Relaxed structures from a DFT study of these cases:
- Zn (P63/mmc)
- pseudomorphic Zn on Ru(0001)

They can include metastable forms and reference structures, such as a clean host or a free molecule. Learned potentials proposed many of the starting structures, and made any amorphous part.

Whole layers (Ru8Zn), relaxed in r2SCAN+rVV10 with the first 2 atoms held:
9
Lattice="2.6966 0 0 1.3483 2.3353 0 0 0 36.9" pbc="T T F"
Ru 0 0 2
Ru 2.697 1.557 4.127
Ru 0 0 6.243
Ru 2.697 1.557 8.38
Ru 0 0 10.505
Ru 2.697 1.557 12.643
Ru 0 0 14.764
Ru 2.697 1.557 16.843
Zn 0 0 19.012

Whole layers (Ru8Zn), relaxed in r2SCAN+rVV10 with the first 2 atoms held:
9
Lattice="2.6966 0 0 1.3483 2.3353 0 0 0 36.9" pbc="T T F"
Ru 0 0 2
Ru 2.697 1.557 4.127
Ru 2.697 0.001 6.242
Ru 2.697 1.558 8.379
Ru 2.697 0.001 10.507
Ru 2.697 1.559 12.644
Ru 2.697 0.002 14.763
Ru 2.697 1.559 16.849
Zn 1.348 0.781 19.026

Whole layers (Ru8Zn), relaxed in PBEsol with the first 2 atoms held:
9
Lattice="2.6911 0 0 1.3456 2.3306 0 0 0 36.8247" pbc="T T F"
Ru 0 0 1.996
Ru 2.691 1.554 4.118
Ru 0 0 6.231
Ru 2.691 1.554 8.366
Ru 0 0 10.489
Ru 2.691 1.554 12.623
Ru 0 0 14.742
Ru 2.691 1.554 16.818
Zn 0 0 18.984

Whole layers (Ru8Zn), relaxed in rev-vdW-DF2 with the first 2 atoms held:
9
Lattice="2.7103 0 0 1.3552 2.3472 0 0 0 37.0874" pbc="T T F"
Ru 0 0 2.01
Ru 2.71 1.565 4.148
Ru 0 0 6.274
Ru 2.71 1.565 8.423
Ru 0 0 10.56
Ru 2.71 1.565 12.707
Ru 0 0 14.84
Ru 2.71 1.565 16.93
Zn 0 0 19.124

Whole layers (Ru8Zn), relaxed in RPBE with the first 2 atoms held:
9
Lattice="2.7344 0 0 1.3672 2.3681 0 0 0 37.4173" pbc="T T F"
Ru 0 0 2.028
Ru 2.734 1.579 4.184
Ru 0 0 6.33
Ru 2.734 1.578 8.497
Ru 1.367 2.368 10.652
Ru 2.734 1.578 12.82
Ru 1.367 2.367 14.971
Ru 2.734 1.578 17.078
Zn 1.367 2.367 19.31

Whole layers (Ru8Zn2), relaxed in r2SCAN+rVV10 with the first 2 atoms held:
10
Lattice="2.6966 0 0 1.3483 2.3353 0 0 0 36.9" pbc="T T F"
Ru 0 0 2
Ru 2.697 1.557 4.127
Ru 0 0 6.243
Ru 2.697 1.557 8.381
Ru 0 0 10.504
Ru 2.697 1.557 12.644
Ru 0 0 14.762
Ru 2.697 1.557 16.84
Zn 0 0 19.008
Zn 1.348 0.779 21.33

Whole layers (Ru8Zn2), relaxed in r2SCAN+rVV10 with the first 2 atoms held:
10
Lattice="2.6966 0 0 1.3483 2.3353 0 0 0 36.9" pbc="T T F"
Ru 0 0 2
Ru 2.697 1.557 4.127
Ru 0 0 6.243
Ru 2.697 1.557 8.38
Ru 2.697 0.001 10.505
Ru 2.697 1.558 12.645
Ru 2.697 0.001 14.763
Ru 2.697 1.558 16.84
Zn 2.697 0.003 19.001
Zn 2.697 1.562 21.294

Whole layers (Ru8Zn2), relaxed in PBEsol with the first 2 atoms held:
10
Lattice="2.6911 0 0 1.3456 2.3306 0 0 0 36.8247" pbc="T T F"
Ru 0 0 1.996
Ru 2.691 1.554 4.118
Ru 0 0 6.23
Ru 2.691 1.554 8.364
Ru 0 0 10.485
Ru 2.691 1.553 12.62
Ru 1.346 2.33 14.736
Ru 2.691 1.553 16.809
Zn 1.346 2.33 18.969
Zn 2.691 1.554 21.26

Whole layers (Ru8Zn2), relaxed in rev-vdW-DF2 with the first 2 atoms held:
10
Lattice="2.7103 0 0 1.3552 2.3472 0 0 0 37.0874" pbc="T T F"
Ru 0 0 2.01
Ru 2.71 1.565 4.148
Ru 0 0 6.275
Ru 2.71 1.565 8.424
Ru 0 0 10.561
Ru 2.71 1.565 12.711
Ru 2.71 0.001 14.842
Ru 2.71 1.566 16.93
Zn 2.71 0.002 19.115
Zn 2.71 1.569 21.487

Whole layers (Ru8Zn2), relaxed in RPBE with the first 2 atoms held:
10
Lattice="2.7344 0 0 1.3672 2.3681 0 0 0 37.4173" pbc="T T F"
Ru 0 0 2.028
Ru 2.734 1.579 4.184
Ru 0 0 6.329
Ru 2.734 1.578 8.496
Ru 1.367 2.368 10.65
Ru 2.734 1.578 12.819
Ru 1.367 2.367 14.968
Ru 2.734 1.578 17.071
Zn 1.367 2.367 19.29
Zn 2.734 1.578 21.743

Whole layers (Ru8Zn3), relaxed in r2SCAN+rVV10 with the first 2 atoms held:
11
Lattice="2.6966 0 0 1.3483 2.3353 0 0 0 36.9" pbc="T T F"
Ru 0 0 2
Ru 2.697 1.557 4.127
Ru 2.697 0.001 6.243
Ru 2.697 1.558 8.38
Ru 2.697 0.001 10.504
Ru 2.697 1.558 12.644
Ru 0 0 14.761
Ru 2.697 1.556 16.837
Zn 1.348 2.333 18.992
Zn 2.697 1.552 21.214
Zn 1.348 2.33 23.53

Whole layers (Ru8Zn3), relaxed in r2SCAN+rVV10 with the first 2 atoms held:
11
Lattice="2.6966 0 0 1.3483 2.3353 0 0 0 36.9" pbc="T T F"
Ru 0 0 2
Ru 2.697 1.557 4.127
Ru 0 0 6.243
Ru 2.697 1.558 8.38
Ru 2.697 0.002 10.504
Ru 2.697 1.56 12.644
Ru 2.697 0.003 14.761
Ru 2.697 1.561 16.837
Zn 2.697 0.003 18.993
Zn 2.697 1.555 21.231
Zn 1.348 0.773 23.57

Whole layers (Ru8Zn3), relaxed in PBEsol with the first 2 atoms held:
11
Lattice="2.6911 0 0 1.3456 2.3306 0 0 0 36.8247" pbc="T T F"
Ru 0 0 1.996
Ru 2.691 1.554 4.118
Ru 0 0 6.232
Ru 2.691 1.553 8.368
Ru 1.346 2.33 10.489
Ru 2.691 1.553 12.627
Ru 1.346 2.33 14.742
Ru 2.691 1.553 16.815
Zn 0 0 18.972
Zn 2.691 1.555 21.204
Zn 2.691 0.002 23.523

Whole layers (Ru8Zn3), relaxed in rev-vdW-DF2 with the first 2 atoms held:
11
Lattice="2.7103 0 0 1.3552 2.3472 0 0 0 37.0874" pbc="T T F"
Ru 0 0 2.01
Ru 2.71 1.565 4.148
Ru 0 0 6.275
Ru 2.71 1.565 8.425
Ru 2.71 0.001 10.561
Ru 2.71 1.566 12.712
Ru 2.71 0.001 14.842
Ru 2.71 1.567 16.93
Zn 2.71 0.002 19.107
Zn 2.71 1.566 21.408
Zn 2.71 0.001 23.814

Whole layers (Ru8Zn3), relaxed in RPBE with the first 2 atoms held:
11
Lattice="2.7344 0 0 1.3672 2.3681 0 0 0 37.4173" pbc="T T F"
Ru 0 0 2.028
Ru 2.734 1.579 4.184
Ru 0 0 6.329
Ru 2.734 1.579 8.496
Ru 2.734 0.001 10.65
Ru 2.734 1.58 12.82
Ru 2.734 0.002 14.967
Ru 2.734 1.581 17.068
Zn 2.734 0.003 19.28
Zn 2.734 1.58 21.658
Zn 2.734 0.001 24.138

Whole layers (Ru8Zn, net moment 1 μB), relaxed in r2SCAN+rVV10 with the first 2 atoms held:
9
Lattice="2.6966 0 0 1.3483 2.3353 0 0 0 36.9" pbc="T T F"
Ru 0 0 2
Ru 2.697 1.557 4.127
Ru 0 0 6.239
Ru 2.697 1.558 8.375
Ru 2.697 0.001 10.523
Ru 2.697 1.558 12.632
Ru 2.697 0.002 14.707
Zn 2.697 1.559 16.899
Ru 2.697 0.002 19.012

Whole layers (Ru8Zn, net moment 1.1 μB), relaxed in r2SCAN+rVV10 with the first 2 atoms held:
9
Lattice="2.6966 0 0 1.3483 2.3353 0 0 0 36.9" pbc="T T F"
Ru 0 0 2
Ru 2.697 1.557 4.127
Ru 2.697 0.001 6.239
Ru 2.697 1.558 8.374
Ru 2.697 0.001 10.525
Ru 2.697 1.559 12.632
Ru 2.697 0.002 14.708
Zn 2.697 1.561 16.915
Ru 1.348 0.784 19.034

Whole layers (Ru8Zn), relaxed in PBEsol with the first 2 atoms held:
9
Lattice="2.6911 0 0 1.3456 2.3306 0 0 0 36.8247" pbc="T T F"
Ru 0 0 1.996
Ru 2.691 1.554 4.118
Ru 0 0 6.228
Ru 2.691 1.554 8.361
Ru 0 0 10.506
Ru 2.691 1.554 12.614
Ru 0 0 14.686
Zn 2.691 1.554 16.878
Ru 0 0 18.976

Whole layers (Ru8Zn), relaxed in rev-vdW-DF2 with the first 2 atoms held:
9
Lattice="2.7103 0 0 1.3552 2.3472 0 0 0 37.0874" pbc="T T F"
Ru 0 0 2.01
Ru 2.71 1.565 4.148
Ru 0 0 6.271
Ru 2.71 1.565 8.42
Ru 2.71 0.001 10.579
Ru 2.71 1.566 12.701
Ru 2.71 0.001 14.787
Zn 2.71 1.566 17
Ru 2.71 0.001 19.12

Whole layers (Ru8Zn, net moment 0.5 μB), relaxed in RPBE with the first 2 atoms held:
9
Lattice="2.7344 0 0 1.3672 2.3681 0 0 0 37.4173" pbc="T T F"
Ru 0 0 2.028
Ru 2.734 1.579 4.184
Ru 0 0 6.326
Ru 2.734 1.58 8.491
Ru 2.734 0.001 10.669
Ru 2.734 1.58 12.81
Ru 2.734 0.001 14.91
Zn 2.734 1.58 17.164
Ru 2.734 0.001 19.317
